Relaxed structures from a DFT study of a free-standing (112) film of 8 cation layers cut from tetragonal (P42/nmc) HfO2; indexed on a 3.6 × 3.6 × 5.2 Å cell, 2×1 cell, bare

They can include metastable forms, forms that only their symmetry keeps from distorting, and reference structures, such as a clean host or a free molecule. Many lattices were held, and may come from another functional. Learned potentials proposed many of the starting structures, and made any amorphous part.

A film (32 Hf and 64 O atoms), relaxed in r2SCAN+rVV10:
96
Lattice="10.0841 0 0 0 7.2123 0 0 0 27.9" pbc="T T F"
O 8.173 5.672 7.027
O 3.153 5.852 7.012
O 0.656 1.546 7.315
O 5.74 2.678 7.323
O 3.113 2.282 7.739
Hf 7.387 0.124 7.752
Hf 2.13 0.307 7.804
O 8.176 2.139 7.766
Hf 7.147 4.025 7.835
Hf 2.331 4.239 7.776
O 0.895 5.799 7.882
O 5.923 5.84 7.877
Hf 9.797 2.077 9.017
Hf 4.737 2.214 9.006
O 8.636 0.017 9.267
O 3.608 0.231 9.281
O 0.996 3.69 9.31
O 8.557 4.185 9.425
O 3.526 4.36 9.39
O 6.148 0.68 9.459
O 6.02 3.822 9.599
Hf 10.019 5.67 9.61
Hf 4.974 5.901 9.608
O 1.088 0.545 9.656
O 8.976 1.988 10.974
O 3.884 2.173 10.979
O 1.319 5.63 11.072
O 6.389 5.823 11.058
Hf 7.492 4.041 11.247
Hf 2.498 0.512 11.253
Hf 7.548 0.48 11.268
Hf 2.532 3.977 11.296
O 8.847 5.945 11.437
O 3.805 6.017 11.44
O 1.47 2.326 11.619
O 6.549 2.294 11.647
O 8.804 3.848 12.841
O 1.203 0.241 12.874
O 6.247 0.272 12.932
O 3.782 3.909 12.894
Hf 5.035 2.242 13.015
Hf 10.042 2.202 12.994
Hf 10.074 5.845 13.081
Hf 5.011 5.899 13.096
O 8.745 0.594 13.168
O 3.699 0.69 13.171
O 1.253 4.241 13.209
O 6.275 4.269 13.151
O 1.166 2.102 14.71
O 6.231 2.103 14.723
O 8.811 5.655 14.719
O 3.76 5.756 14.698
Hf 2.514 4.126 14.817
Hf 7.533 4.055 14.769
Hf 2.492 0.536 14.902
Hf 7.55 0.509 14.873
O 8.762 2.459 14.947
O 3.727 2.52 15.02
O 1.246 6.108 15.032
O 6.301 6.052 15.007
O 9.078 0.433 16.229
O 4.007 0.441 16.276
O 1.296 3.998 16.449
O 6.342 3.957 16.45
Hf 10.08 2.247 16.598
Hf 5.023 2.258 16.648
Hf 10.017 5.898 16.622
Hf 5.062 5.995 16.616
O 8.926 4.117 16.822
O 3.857 4.334 16.828
O 6.416 0.59 16.908
O 1.432 0.749 16.908
O 3.616 2.209 18.239
Hf 7.512 4.056 18.271
Hf 2.461 4.282 18.284
O 8.551 6.127 18.279
O 8.675 2.059 18.426
O 1.004 5.768 18.45
O 6.064 5.607 18.509
O 6.134 2.526 18.61
O 1.084 2.715 18.612
O 3.535 6.274 18.574
Hf 7.268 0.528 18.881
Hf 2.245 0.669 18.868
O 8.454 4.113 20.008
O 3.427 4.166 20.008
Hf 9.681 5.926 20.04
O 0.627 0.599 20.12
Hf 4.662 2.446 20.091
Hf 9.915 2.613 20.125
Hf 4.863 5.726 20.12
O 5.647 0.471 20.153
O 8.276 0.062 20.559
O 3.19 1.199 20.572
O 0.628 4.278 20.838
O 5.68 4.113 20.888

A film (32 Hf and 64 O atoms), relaxed in r2SCAN+rVV10:
96
Lattice="10.0841 0 0 0 7.2123 0 0 0 27.9" pbc="T T F"
O 6.74 2.018 7.012
O 1.679 2.208 6.993
O 4.204 5.09 7.263
O 9.214 6.326 7.293
Hf 7.529 3.692 7.716
O 6.767 5.72 7.722
O 1.743 5.849 7.695
Hf 7.773 0.397 7.835
Hf 2.506 0.595 7.755
O 3.945 2.155 7.849
O 8.997 2.218 7.847
Hf 2.712 3.874 7.759
Hf 5.133 5.646 8.96
Hf 0.11 5.813 8.965
O 6.286 3.584 9.225
O 1.241 3.798 9.247
O 3.855 0.033 9.26
O 6.362 0.538 9.442
O 1.303 0.697 9.371
O 8.774 4.303 9.41
O 8.904 0.19 9.604
Hf 4.897 2.02 9.579
Hf 9.952 2.266 9.573
O 3.754 4.131 9.606
O 3.427 1.997 10.947
O 8.465 2.242 10.925
O 5.877 5.487 10.935
O 0.933 5.715 10.952
Hf 2.371 4.012 11.184
Hf 7.38 4.061 11.215
Hf 2.265 0.356 11.313
Hf 7.439 0.506 11.272
O 0.991 2.392 11.426
O 6.044 2.37 11.429
O 3.303 5.879 11.619
O 8.305 5.916 11.666
O 6.01 0.244 12.763
O 0.944 0.298 12.846
O 3.694 3.743 12.812
Hf 4.901 5.78 12.841
Hf 9.923 5.794 12.849
O 8.755 3.832 12.852
O 3.543 0.639 13.19
O 8.561 0.8 13.166
Hf 4.985 2.142 13.174
Hf 10.041 2.233 13.211
O 1.196 4.245 13.164
O 6.266 4.251 13.189
O 1.329 2.102 14.738
O 6.344 2.096 14.713
Hf 2.569 4.114 14.691
Hf 7.625 4.206 14.728
O 4.049 5.547 14.735
O 9.067 5.708 14.711
O 3.854 2.515 15.05
Hf 2.687 0.553 15.052
Hf 7.708 0.567 15.061
O 8.916 2.604 15.09
O 1.581 6.049 15.054
O 6.6 6.102 15.141
O 4.305 0.431 16.236
O 9.306 0.468 16.282
O 1.533 3.955 16.475
O 6.564 3.977 16.472
Hf 5.169 5.84 16.629
Hf 0.26 5.991 16.587
Hf 0.154 2.334 16.718
Hf 5.229 2.287 16.687
O 1.592 0.631 16.949
O 6.733 0.862 16.967
O 4.142 4.105 16.977
O 9.181 4.35 16.954
O 8.855 2.216 18.295
Hf 2.656 4.081 18.328
Hf 7.712 4.328 18.322
O 3.704 6.157 18.297
O 3.835 2.044 18.492
O 1.221 5.651 18.53
O 6.246 5.81 18.459
O 8.752 6.314 18.641
O 1.283 2.549 18.654
O 6.322 2.764 18.677
Hf 2.415 0.535 18.937
Hf 7.475 0.701 18.941
Hf 9.896 2.474 20.142
O 3.611 4.129 20.054
O 8.663 4.192 20.052
Hf 0.018 5.753 20.146
Hf 4.835 5.951 20.066
O 0.781 0.498 20.206
O 5.841 0.628 20.179
Hf 5.079 2.656 20.185
O 3.394 0.02 20.608
O 8.404 1.257 20.639
O 0.846 4.14 20.907
O 5.868 4.33 20.889
